Relaxed structures: Fm-3m RbI(100) on Fd-3m Si(110)

3 cells of RbI(100) on 4 of Si(110), with [011] along [001]; the film is strained by +5.0% and −1.0% in the plane and −0.1% along its normal. The learned potential PET-MAD placed the film on the substrate, for up to three pairs of terminations. DFT then relaxed up to 6 Å on each side of the interface, with the rest of the substrate held and the rest of the film rigid, and the same atoms of each slab alone.

The interface (8 H, 15 I, 15 Rb and 96 Si atoms), relaxed in r2SCAN+rVV10:
134
Lattice="0 5.431 0 -15.3612 0 0 0 0 53.76" pbc="T T F"
H -15.353 2.223 6.67
H -11.513 2.223 6.67
H -7.673 2.223 6.67
H -3.832 2.223 6.67
H -13.43 4.58 6.67
H -9.589 4.58 6.67
H -5.749 4.58 6.67
H -1.909 4.58 6.67
Si -13.434 0.02 7.886
Si -9.593 0.02 7.886
Si -5.753 0.02 7.886
Si -1.913 0.02 7.886
Si -15.353 1.355 7.887
Si -11.513 1.355 7.887
Si -7.672 1.355 7.887
Si -3.832 1.355 7.887
Si -15.355 2.723 9.786
Si -11.515 2.723 9.786
Si -7.675 2.723 9.786
Si -3.834 2.723 9.786
Si -13.434 4.077 9.785
Si -9.594 4.077 9.785
Si -5.754 4.077 9.785
Si -1.913 4.077 9.785
Si -13.439 0.004 11.7
Si -9.598 0.004 11.7
Si -5.758 0.004 11.7
Si -1.918 0.004 11.7
Si -15.357 1.359 11.699
Si -11.517 1.359 11.699
Si -7.677 1.359 11.699
Si -3.836 1.359 11.699
Si -11.521 2.716 13.614
Si -7.681 2.716 13.614
Si -3.84 2.716 13.614
Si 0 2.716 13.614
Si -13.441 4.073 13.614
Si -9.601 4.073 13.614
Si -5.76 4.073 13.614
Si -1.92 4.073 13.614
Si -13.441 0 15.534
Si -9.601 0 15.534
Si -5.76 0 15.534
Si -1.92 0 15.534
Si -11.521 1.358 15.534
Si -7.681 1.358 15.534
Si -3.84 1.358 15.534
Si 0 1.358 15.534
Si -11.521 2.716 17.454
Si -7.681 2.716 17.454
Si -3.84 2.716 17.454
Si 0 2.716 17.454
Si -13.441 4.073 17.454
Si -9.601 4.073 17.454
Si -5.76 4.073 17.454
Si -1.92 4.073 17.454
Si -13.441 0 19.374
Si -9.601 0 19.374
Si -5.76 0 19.374
Si -1.92 0 19.374
Si -11.521 1.358 19.374
Si -7.681 1.358 19.374
Si -3.84 1.358 19.374
Si 0 1.358 19.374
Si -11.521 2.716 21.294
Si -7.681 2.716 21.294
Si -3.84 2.716 21.294
Si 0 2.716 21.294
Si -13.441 4.073 21.294
Si -9.601 4.073 21.294
Si -5.76 4.073 21.294
Si -1.92 4.073 21.294
Si -13.441 0 23.214
Si -9.601 0 23.214
Si -5.76 0 23.214
Si -1.92 0 23.214
Si -11.521 1.358 23.214
Si -7.681 1.358 23.214
Si -3.84 1.358 23.214
Si 0 1.358 23.214
Si -7.68 2.728 25.138
Si -3.842 2.73 25.116
Si -0.003 2.728 25.138
Si -13.437 4.081 25.147
Si -9.608 4.081 25.147
Si -5.758 4.087 25.145
Si -1.926 4.087 25.145
Si -11.522 2.708 25.158
Si -7.665 1.303 27.048
Si -3.842 1.342 27.037
Si -0.019 1.303 27.048
Si -11.522 1.331 27.097
Si -13.45 5.416 27.086
Si -9.595 5.415 27.086
Si -5.739 5.406 27.09
Si -1.944 5.406 27.09
Si -7.659 3.086 28.508
Si -3.844 3.132 28.494
Si -0.028 3.087 28.507
Si -11.524 2.874 28.855
Si -13.46 4.195 29.1
Si -9.588 4.195 29.101
Si -5.758 4.267 29.185
Si -1.929 4.267 29.186
I -11.527 1.832 31.305
Rb -14.46 4.997 32.308
Rb -8.606 4.995 32.313
Rb -3.851 4.995 32.3
I -6.332 2.254 32.556
I -1.373 2.255 32.558
I -14.014 4.958 35.988
I -9.03 4.957 35.993
Rb -11.522 2.242 36.065
Rb -6.363 2.242 36.086
Rb -1.319 2.242 36.087
I -3.842 4.957 36.078
I -11.516 2.236 39.691
I -6.396 2.236 39.691
I -1.276 2.236 39.691
Rb -14.077 4.951 39.691
Rb -8.956 4.951 39.691
Rb -3.836 4.951 39.691
I -14.083 4.953 43.344
I -8.963 4.953 43.344
I -3.842 4.953 43.344
Rb -11.505 2.246 43.351
Rb -6.385 2.246 43.351
Rb -1.265 2.246 43.351
I -11.517 2.24 47.01
I -6.397 2.24 47.01
I -1.276 2.24 47.01
Rb -14.075 4.956 46.98
Rb -8.955 4.956 46.98
Rb -3.835 4.956 46.98

The strained slab of Fm-3m RbI(100) alone (15 I and 15 Rb atoms), relaxed in r2SCAN+rVV10:
30
Lattice="0 5.431 0 -15.3612 0 0 0 0 28" pbc="T T F"
I -11.509 2.226 6.681
I -6.389 2.226 6.681
I -1.268 2.226 6.681
Rb -14.067 4.94 6.708
Rb -8.947 4.94 6.708
Rb -3.826 4.94 6.708
Rb -11.507 2.221 10.346
Rb -6.386 2.221 10.346
Rb -1.266 2.221 10.346
I -14.068 4.938 10.348
I -8.948 4.938 10.348
I -3.827 4.938 10.348
I -11.507 2.218 14.001
I -6.387 2.218 14.001
I -1.266 2.218 14.001
Rb -14.067 4.933 14.001
Rb -8.947 4.933 14.001
Rb -3.827 4.933 14.001
Rb -11.496 2.228 17.66
Rb -6.376 2.228 17.66
Rb -1.255 2.228 17.66
I -14.074 4.935 17.653
I -8.953 4.935 17.653
I -3.833 4.935 17.653
I -11.508 2.222 21.319
I -6.388 2.222 21.319
I -1.267 2.222 21.319
Rb -14.066 4.939 21.289
Rb -8.946 4.939 21.289
Rb -3.825 4.939 21.289
